Relaxed structures: amorphous Ge30As20Sb20Te30

A learned potential made each cell by melting and quenching, and DFT then relaxed it at 0 K.

A cell of the glass, with its volume free (20 As, 30 Ge, 20 Sb and 30 Te atoms), relaxed in r2SCAN+rVV10:
100
Lattice="14.4039 0 0 0 14.4039 0 0 0 14.4039" pbc="T T T"
As 5.006 5.391 0.369
Te 1.005 11.538 0.414
Te 8.012 1.213 0.765
Sb 0.199 3.561 0.803
As 3.68 7.441 0.773
Te 8.737 4.744 0.96
Ge 11.102 6.477 0.963
Ge 10.627 1.05 1.086
Te 13.143 8.947 1.053
Sb 5.578 9.283 1.481
As 4.023 2.441 1.93
Ge 13.194 12.6 1.907
As 14.184 0.535 2.069
Ge 11.024 10.343 2.147
Te 8.097 11.495 2.289
Ge 6.898 13.771 2.267
Ge 6.477 5.232 2.388
As 4.579 12.913 2.353
Ge 2.22 3.995 2.625
Te 9.732 8.032 2.65
Te 12.619 4.266 2.724
Ge 2.868 6.42 2.846
Ge 3.54 0.44 3.361
Sb 12.112 1.526 3.427
As 5.82 3.077 3.479
Ge 6.924 7.426 3.603
Te 0.754 11.321 3.83
Ge 1.23 14.007 3.821
Te 0.63 7.368 3.881
Ge 7.269 14.087 4.713
Te 11.589 12.996 4.759
As 3.104 11.005 4.929
As 1.978 3.435 5.01
Te 4.434 6.82 4.956
Ge 8.483 11.727 5.062
Ge 4.402 4.143 5.254
Te 8.346 5.809 5.313
Sb 10.966 10.103 5.301
Te 8.779 1.732 5.361
Te 6.478 10.047 5.432
Te 4.868 0.419 5.667
Ge 0.711 5.45 5.737
As 1.128 0.149 6.191
Te 12.594 4.85 6.217
Ge 2.321 8.86 6.157
As 9.514 7.744 6.622
Ge 13.388 13.427 6.601
Sb 13.922 9.417 6.733
Sb 2.27 12.222 7.124
Ge 7.4 2.71 7.36
As 5.504 4.312 7.475
Ge 7.216 8.492 7.468
Ge 11.067 11.138 7.794
Te 12.2 0.997 7.944
Sb 5.09 12.066 7.863
Te 8.906 12.738 7.94
Te 1.823 6.038 8.03
Sb 0.24 2.483 8.308
As 13.484 11.624 8.272
Te 4.148 9.354 8.386
Te 9.561 3.64 8.455
As 4.311 2.454 8.637
Ge 12.475 5.868 8.646
As 6.323 0.962 8.734
Ge 14.198 7.636 8.759
Ge 7.957 10.437 8.939
Sb 9.872 6.596 9.038
Te 10.36 9.572 9.815
Sb 1.522 0.511 10.017
Sb 6.13 6.719 10.177
Te 13.379 4.058 10.408
Sb 2.615 10.881 10.415
Sb 11.506 13.971 10.399
Sb 4.777 12.808 10.698
Ge 4.268 3.43 10.911
Ge 6.784 11.027 11.041
Sb 10.207 2.145 11.087
As 0.41 8.243 11.088
Sb 7.476 0.91 11.171
Te 3.589 5.943 11.191
As 13.388 10.258 11.288
As 7.762 5.232 11.714
Ge 5.983 8.848 11.927
Sb 13.877 0.052 12.012
Te 2.343 2.172 12.135
Ge 13.336 6.341 12.084
As 0.571 11.96 12.196
Sb 6.321 3.138 12.536
Te 8.565 12.334 12.511
Sb 3.41 9.271 12.646
Te 10.667 7.375 12.651
Ge 11.946 9.634 13.199
Te 11.518 2.73 13.696
As 4.957 11.099 13.821
Ge 7.144 6.236 13.854
Te 0.74 6.071 14.044
As 7.411 8.651 13.998
Ge 10.078 10.924 14.208
Te 11.545 13.234 14.213
Sb 3.396 13.177 14.383

A cell of the glass, with its volume free (20 As, 30 Ge, 20 Sb and 30 Te atoms), relaxed in r2SCAN+rVV10:
100
Lattice="14.4081 0 0 0 14.4081 0 0 0 14.4081" pbc="T T T"
Te 2.087 8.821 0.407
Ge 8.662 9.692 0.429
Te 4.834 3.478 0.533
Te 14.147 0.054 0.654
Te 6.25 8.638 0.67
Ge 10.479 8.013 0.907
Ge 0.898 12.186 0.858
Ge 14.218 7.562 1.102
Ge 3.428 12.02 1.108
Te 10.879 12.877 1.133
Ge 8.387 2.404 1.209
Sb 11.026 1.808 1.309
As 11.593 4.475 1.529
Te 4.117 0.081 1.763
Ge 6.782 5.876 1.785
Sb 1.872 1.708 2.083
As 12.425 8.981 2.073
As 13.953 4.036 2.168
Sb 8.696 11.572 2.427
Sb 5.307 10.93 2.772
Te 8.9 7.27 3.019
As 0.458 6.151 3.067
Ge 7.55 3.741 3.23
Te 0.614 11.019 3.238
Ge 6.82 14.266 3.473
Ge 10.819 5.6 3.602
Te 4.33 5.758 3.75
Ge 3.532 3.295 3.855
Ge 11.244 1.907 4.027
As 11.633 13.02 4.051
Sb 3.502 9.319 4.242
Ge 0.621 0.81 4.295
As 13.516 2.898 4.374
Sb 10.685 10.538 4.359
Sb 12.821 7.191 4.458
Te 5.902 2.213 4.628
As 9.683 3.724 4.734
Ge 13.944 12.95 4.703
Te 5.306 12.75 5.104
Te 5.945 8.577 5.496
Te 8.497 0.306 5.683
Sb 2.288 6.889 5.778
Ge 11.124 0.208 5.857
Ge 13.621 4.881 6.05
Ge 2.821 3.364 6.258
Sb 2.543 11.088 6.37
Te 2.028 0.841 6.587
Te 9.093 10.458 6.672
Te 0.435 9.195 6.775
Ge 7.495 12.633 7.137
Ge 9.861 4.16 7.232
As 1.313 4.947 7.347
Te 8.158 6.132 7.43
Te 13.835 12.552 7.381
Sb 4.505 7.345 7.602
Sb 13.704 0.954 7.799
Te 4.923 3.63 7.8
Ge 12.084 4.961 8.019
Ge 3.774 9.803 8.336
Sb 11.405 7.566 8.425
As 8.991 2.358 8.635
As 10.93 0.837 8.955
As 9.328 13.352 9.082
Te 6.033 10.771 9.247
Sb 11.201 11.403 9.43
As 6.255 0.747 9.505
Te 13.457 9.006 9.935
Te 3.843 14.179 9.904
Ge 8.331 5.8 10.05
Ge 3.95 3.445 10.228
As 0.251 0.812 10.347
Sb 1.113 3.376 10.385
Sb 9.043 9.69 10.414
Te 1.996 7.044 10.479
Te 12.111 4.205 10.574
Ge 3.093 9.448 10.668
Ge 9.144 3.516 10.849
As 10.203 7.296 10.826
As 7.616 13.549 10.872
As 6.235 2.696 11.035
Te 1.388 11.37 11.213
Sb 12.218 1.326 11.382
Ge 4.032 5.651 11.364
Te 6.346 6.956 11.454
Ge 5.439 9.747 11.718
Te 12.227 12.579 11.853
As 8.928 0.491 12.474
Sb 3.404 0.001 12.671
As 8.342 10.884 12.715
Sb 12.658 9.028 12.774
Ge 5.508 1.655 13.142
Ge 9.93 12.722 13.119
Te 1.206 3.209 13.165
As 13.747 6.643 13.316
Te 4.975 12.129 13.345
Ge 0.472 10.439 13.511
Sb 11.168 5.931 13.623
Sb 3.024 5.32 13.847
Te 8.317 4.642 14.19
As 7.323 0.488 14.38

A cell of the glass, with its volume free (20 As, 30 Ge, 20 Sb and 30 Te atoms), relaxed in r2SCAN+rVV10:
100
Lattice="14.3201 0 0 0 14.3201 0 0 0 14.3201" pbc="T T T"
Te 9.102 13.036 0.129
Sb 1.51 4.501 0.24
Te 0.71 0.459 0.376
Sb 9.032 2.507 1.226
As 11.627 5.99 1.193
As 0.241 8.275 1.205
Ge 13.725 2.674 1.366
Sb 11.531 0.886 1.538
As 6.978 7.81 1.526
Ge 4.764 2.331 1.731
Sb 2.491 6.718 1.84
Sb 6.919 12.973 2.033
Ge 2.611 0.927 2.107
As 7.012 5.389 2.112
Ge 10.819 9.241 2.158
Sb 11.233 11.962 2.336
Ge 6.958 1.316 2.522
Ge 4.607 10.093 2.52
As 2.309 11.18 2.549
Te 4.717 4.619 3.107
Sb 12.746 7.6 3.103
As 3.627 13.202 3.13
Te 8.584 8.689 3.41
As 0.9 2.013 3.482
Sb 9.385 4.369 3.477
As 4.743 8.051 3.948
Ge 11.889 1.047 4.167
Sb 1.007 5.805 4.157
Te 13.394 11.465 4.198
Te 9.001 12.446 4.287
Ge 7.984 2.327 4.576
Te 12.009 3.623 4.619
Ge 14.215 14.308 4.732
As 2.138 3.51 4.961
Ge 1.369 9.449 4.963
Ge 9.687 0.577 5.155
Te 5.317 10.326 5.213
As 2.446 13.434 5.288
Sb 2.868 7.333 5.763
Sb 4.512 1.127 5.957
Te 11.701 8.494 6.241
Ge 11.476 11.288 6.317
Te 6.5 3.301 6.529
Te 9.266 5.754 6.581
Sb 2.884 11.111 6.555
Ge 0.627 3.361 6.906
Ge 14.246 9.05 6.948
Ge 14.075 1.026 7.023
As 13.264 5.19 7.035
Te 6.12 13.351 7.05
Te 7.129 7.409 7.188
Te 9.753 0.553 7.787
Ge 4.843 5.921 7.777
Sb 13.585 11.364 8.121
Ge 3.155 1.473 8.244
As 1.444 14.046 8.225
Te 0.527 6.853 8.41
Ge 12.13 1.41 8.506
Te 9.158 10.659 8.489
As 2.396 3.795 8.572
Ge 12.015 3.941 8.824
Ge 10.98 8.809 8.779
As 5.571 9.928 8.94
Ge 9.642 4.717 8.979
Ge 7.752 2.868 9.119
Te 3.772 8.054 9.196
As 6.558 0.247 9.324
Ge 7.556 8.643 9.907
As 12.693 9.912 10.118
Te 5.542 4.484 10.181
Te 10.262 6.893 10.427
Te 4.207 0.728 10.519
As 7.399 12.613 10.533
Sb 12.456 14.086 10.647
Te 1.71 11.198 10.724
Te 1.195 3.086 10.828
Sb 4.873 11.564 10.896
Sb 1.156 13.971 10.917
Ge 13.194 4.539 10.955
Sb 10.806 11.63 10.978
Ge 6.383 6.735 11.316
Te 8.654 1.853 11.804
As 13.931 6.775 11.821
Sb 2.187 5.759 11.998
As 8.314 5.653 12.521
Te 8.116 9.754 12.564
Ge 7.462 13.942 12.599
Ge 11.056 0.92 12.742
Te 12.062 3.431 13.025
Sb 0.389 9.953 13.138
Te 4.552 7.41 13.252
Sb 5.292 10.313 13.517
Te 5.003 3.217 13.592
Te 12.599 11.75 13.557
Te 5.191 13.724 13.901
Ge 8.62 7.598 13.98
Ge 7.281 4.257 14.245
Ge 13.794 6.252 14.271
As 10.975 8.076 14.304
Te 2.477 11.528 14.254

A cell of the glass, with its volume free (20 As, 30 Ge, 20 Sb and 30 Te atoms), relaxed in r2SCAN+rVV10:
100
Lattice="14.3525 0 0 0 14.3525 0 0 0 14.3525" pbc="T T T"
Sb 5.673 2.566 0.052
Te 10.796 7.466 0.077
Sb 1.857 12.749 0.269
Sb 4.588 13.592 0.564
As 13.732 4.763 0.877
Te 8.38 0.054 1.022
Ge 11.303 4.986 1.014
Ge 2.499 7.7 0.964
Sb 12.066 11.08 0.98
Ge 12.981 8.586 1.189
Te 7.73 10.41 1.21
Ge 13.796 2.337 1.396
Sb 3.537 3.922 1.46
Te 7.442 6.368 1.794
As 3.949 9.308 2.177
As 11.433 2.125 2.427
Te 1.82 10.831 2.358
As 2.306 0.955 3.01
Ge 5.434 5.221 2.964
Te 1.614 6.329 3.118
Te 6.47 2.732 3.332
As 10.738 4.347 3.317
Ge 13.49 7.367 3.357
Sb 6.392 12.431 3.624
Te 13.59 13.27 3.62
As 0.638 2.689 3.658
Te 9.752 8.382 4.101
Te 9.144 12.992 4.22
Ge 12.909 1.418 4.263
Ge 4.314 1.593 4.325
Sb 11.73 10.55 4.383
As 12.756 5.241 4.528
Sb 3.249 8.207 4.605
As 14.048 9.243 4.849
Sb 1.841 13.322 4.843
As 5.114 6.447 5.077
Sb 8.905 1.677 5.288
As 5.724 10.361 5.262
As 5.208 14.034 5.593
Ge 7.999 9.477 5.748
Te 3.386 3.598 5.798
Te 7.98 4.345 6.339
Te 11.508 1.633 6.513
Sb 11.404 6.423 6.546
Ge 8.941 11.64 6.461
Te 0.618 0.689 6.783
Ge 13.617 7.941 6.858
Ge 7.091 0.559 7.065
Te 1.502 6.623 7.171
Te 11.386 11.148 7.16
Ge 5.551 3.873 7.311
Ge 0.354 4.169 7.34
Ge 5.334 7.925 7.448
Ge 5.477 11.771 7.496
Te 1.741 11.359 7.59
Ge 3.031 1.42 7.832
Te 7.976 8.001 7.886
As 7.663 12.752 8.22
Ge 13.992 12.936 8.311
Ge 3.536 13.15 8.452
As 5.67 1.871 8.732
Te 12.551 4.926 8.819
Te 4.764 5.727 8.99
Sb 9.093 4.27 9.141
Sb 13.506 9.445 9.063
Te 9.699 1.489 9.391
Te 4.808 9.988 9.466
Ge 13.62 1.767 9.572
Te 1.648 3.142 9.581
Sb 11.022 8.155 9.882
Ge 7.692 10.254 10.309
Te 1.058 7.916 10.454
Sb 6.648 3.59 10.673
Te 0.389 13.818 10.825
Ge 2.946 12.97 10.899
As 6.501 13.84 11.039
Te 10.556 10.69 11.055
Ge 8.021 1.39 11.433
Sb 5.005 7.955 11.55
Ge 12.674 2.758 11.739
As 10.688 4.312 11.68
Te 7.765 7.986 11.817
Sb 12.231 6.551 11.987
As 4.037 2.46 12.222
Ge 4.457 0.036 12.311
As 7.398 11.942 12.253
Ge 0.556 9.623 12.402
Ge 2.474 11.145 12.562
Sb 12.909 11.399 12.654
Sb 0.255 4.349 12.751
Te 11.903 0.592 13.066
As 4.198 9.673 13.436
Ge 9.467 1.387 13.46
Te 1.716 2.05 13.702
Sb 7.088 5.052 13.675
Te 3.706 5.89 13.784
As 9.617 3.843 13.865
As 0.405 7.812 14.017
Ge 5.835 11.376 14.021
Ge 9.292 12.126 14.15

A cell of the glass, with its volume free (20 As, 30 Ge, 20 Sb and 30 Te atoms), relaxed in r2SCAN+rVV10:
100
Lattice="14.4284 0 0 0 14.4284 0 0 0 14.4284" pbc="T T T"
Ge 1.015 8.787 0.023
Sb 8.569 11.061 0.339
As 11.154 11.901 0.295
Ge 6.973 2.249 0.369
Ge 2.761 5.163 0.354
As 3.142 7.623 0.365
As 3.728 0.615 0.507
Ge 13.03 8.419 0.473
Te 14.281 0.581 0.62
As 7.848 14.396 0.756
As 0.746 11.043 1.087
Ge 4.836 11.479 1.179
Sb 11.594 2.583 1.519
Sb 9.603 8.663 1.647
Ge 5.621 13.779 1.636
As 11.842 10.092 1.826
Te 6.949 5.939 1.91
Ge 5.824 3.598 2.235
Te 12.354 6.595 2.188
Te 5.968 9.461 2.397
As 2.645 11.856 2.39
As 3.341 4.044 2.503
Ge 3.701 8.172 2.659
Ge 8.97 0.417 2.977
Te 9.272 3.017 3.044
Te 11.412 13.817 3.182
Te 14.282 4.053 3.278
As 2.205 1.034 3.403
Ge 2.547 9.935 3.927
As 5.371 13.239 4.045
Te 3.862 6.045 4.151
Te 8.621 11.289 4.265
Sb 0.712 13.371 4.254
Te 0.023 9.672 4.475
Ge 4.213 0.823 4.772
Te 6.058 2.752 4.791
Ge 7.668 13.737 4.775
Ge 11.207 11.681 4.915
Ge 0.994 2.478 4.969
Sb 0.842 6.033 5.134
Te 8.835 7.643 5.432
Te 11.494 1.51 5.832
Ge 13.992 0.798 6.035
Te 3.903 10.522 6.071
Ge 11.427 8.507 6.228
As 2.341 4.011 6.311
Ge 7.952 5.195 6.288
Te 12.398 5.891 6.326
Ge 7.216 9.68 6.354
Ge 2.162 12.5 6.366
As 8.242 0.196 7.02
Ge 13.987 9.522 7.127
Te 3.324 0.292 7.195
Sb 10.217 12.836 7.285
As 5.857 5.994 7.473
Te 1.317 7.658 8.049
Te 0.505 11.781 8.207
Sb 11.939 2.859 8.322
Ge 0.993 3.889 8.315
Sb 6.494 13.053 8.38
Ge 13.866 5.818 8.517
As 6.728 8.036 8.496
Sb 8.445 10.917 8.502
Te 14.408 1.372 8.636
Te 9.246 4.842 8.735
Te 5.422 2.403 8.882
Te 11.13 8.839 8.879
As 11.521 13.383 9.622
Sb 6.481 4.804 9.753
Te 4.328 10.752 9.909
Sb 8.924 7.445 10.014
Sb 10.336 1.275 10.064
Te 2.515 4.407 10.383
Sb 4.764 7.979 10.37
As 12.824 5.466 10.686
Te 2.945 14.233 10.825
Ge 5.201 1.074 11.15
Sb 7.292 13.864 11.073
As 10.129 12.388 11.383
Ge 0.599 5.698 11.717
Ge 6.047 11.568 11.743
Te 14.015 12.201 11.722
Te 1.118 8.386 11.812
Sb 12.036 2.694 12.012
Sb 8.195 9.968 12.022
Sb 12.338 8.224 12.291
Ge 11.799 10.984 12.529
Sb 0.462 2.162 12.76
Sb 6.029 8.205 12.966
As 4.409 4.509 13.06
Te 8.426 3.707 13.162
Ge 3.131 13.307 13.243
As 4.18 11.067 13.3
Ge 4.981 2.113 13.403
Te 9.81 7.367 13.528
Ge 6.572 5.621 13.723
Te 10.626 0.979 13.782
Ge 0.818 12.838 13.871
As 0.407 4.646 13.954
Sb 11.64 5.039 14.347

A cell of the glass, with its volume free (20 As, 30 Ge, 20 Sb and 30 Te atoms), relaxed in r2SCAN+rVV10:
100
Lattice="14.3898 0 0 0 14.3898 0 0 0 14.3898" pbc="T T T"
As 10.544 13.928 0.08
Sb 4.501 13.256 0.354
Te 10.075 5.959 0.492
Te 14.325 0.434 0.562
Sb 7.136 6.311 0.852
As 13.048 10.978 0.908
Ge 3.757 8.607 1.223
Sb 7.187 10.958 1.187
Ge 0.589 12.367 1.203
Te 7.044 3.152 1.629
As 14.283 4.229 1.621
Te 4.294 5.987 1.832
As 3.414 2.435 2.107
Sb 9.697 10.035 2.069
Ge 10.205 12.662 2.17
Ge 0.987 2.125 2.376
Te 1.055 8.3 2.404
Te 11.203 2.023 2.486
Ge 3.954 12.785 2.943
As 8.14 13.838 2.863
Ge 10.641 5.832 3.008
Ge 12.444 4.203 3.282
Sb 5.393 10.51 3.423
Sb 1.332 5.557 3.48
Te 1.549 11.948 3.54
Te 12.232 13.045 3.822
Ge 3.588 0.728 3.907
Te 11.763 7.978 4.051
Sb 9.253 1.362 4.421
Te 7.27 7.353 4.484
Ge 8.835 5.13 4.645
Te 1.183 1.378 4.914
Te 7.297 12.274 4.876
Sb 9.814 10.757 5.143
Sb 13.788 4.572 5.533
Te 5.542 1.299 5.646
As 11.214 0.143 5.781
Ge 6.997 3.844 6.101
Te 1.074 8.762 6.128
As 12.512 6.802 6.284
Sb 8.764 8.452 6.59
Te 10.367 5.263 6.818
Te 4.106 12.617 6.845
Te 2.995 4.216 6.859
Ge 9.762 12.926 6.983
Sb 3.705 8.438 7.146
Te 12.31 10.17 7.214
As 0.076 13.056 7.422
Te 6.748 10.133 7.606
Ge 3.866 1.829 7.65
Te 8.705 2.381 7.823
Ge 0.573 10.642 7.962
Ge 2.259 14.211 8.071
As 6.465 5.529 8.342
As 3.141 10.751 8.325
Sb 7.722 14.051 8.446
Te 0.358 2.512 8.766
Ge 11.179 11.99 8.76
Ge 4.098 5.169 9
Sb 12.182 1.341 9.269
Ge 6.969 3.422 9.538
As 10.864 8.319 9.47
As 13.181 13.257 9.512
Te 2.665 7.266 9.611
As 13.672 5.871 9.701
As 5.163 1.717 9.815
Ge 7.545 10.001 10.124
Ge 10.007 10.462 10.321
Sb 6.906 7.194 10.564
Ge 13.022 8.047 10.611
Te 0.349 10.019 10.575
Te 2.562 13.627 10.634
Ge 3.695 3.471 10.733
Te 9.523 14.241 10.668
Sb 11.409 4.723 10.767
Ge 3.737 11.079 10.774
Te 6.144 12.161 10.78
Sb 1.156 2.724 11.463
Sb 9.713 6.966 11.46
Ge 4.289 8.556 11.562
As 8.219 3.6 11.696
As 0.563 5.307 11.8
Te 12.502 1.542 12.071
Ge 14.034 13.613 12.125
As 7.25 1.458 12.513
Ge 6.822 5.461 12.634
As 4.61 4.441 12.824
Sb 10.165 10.465 12.983
Sb 8.471 12.851 13.131
Ge 12.821 4.977 13.208
Te 12.687 7.786 13.258
As 2.723 7.868 13.39
Ge 12.194 12.212 13.359
Ge 5.539 2.441 13.938
Te 6.417 8.882 13.861
Te 2.411 11.537 13.854
Ge 2.599 5.43 14.02
Ge 0.466 9.185 14.225
Sb 9.234 2.257 14.325
As 3.43 1.276 14.358
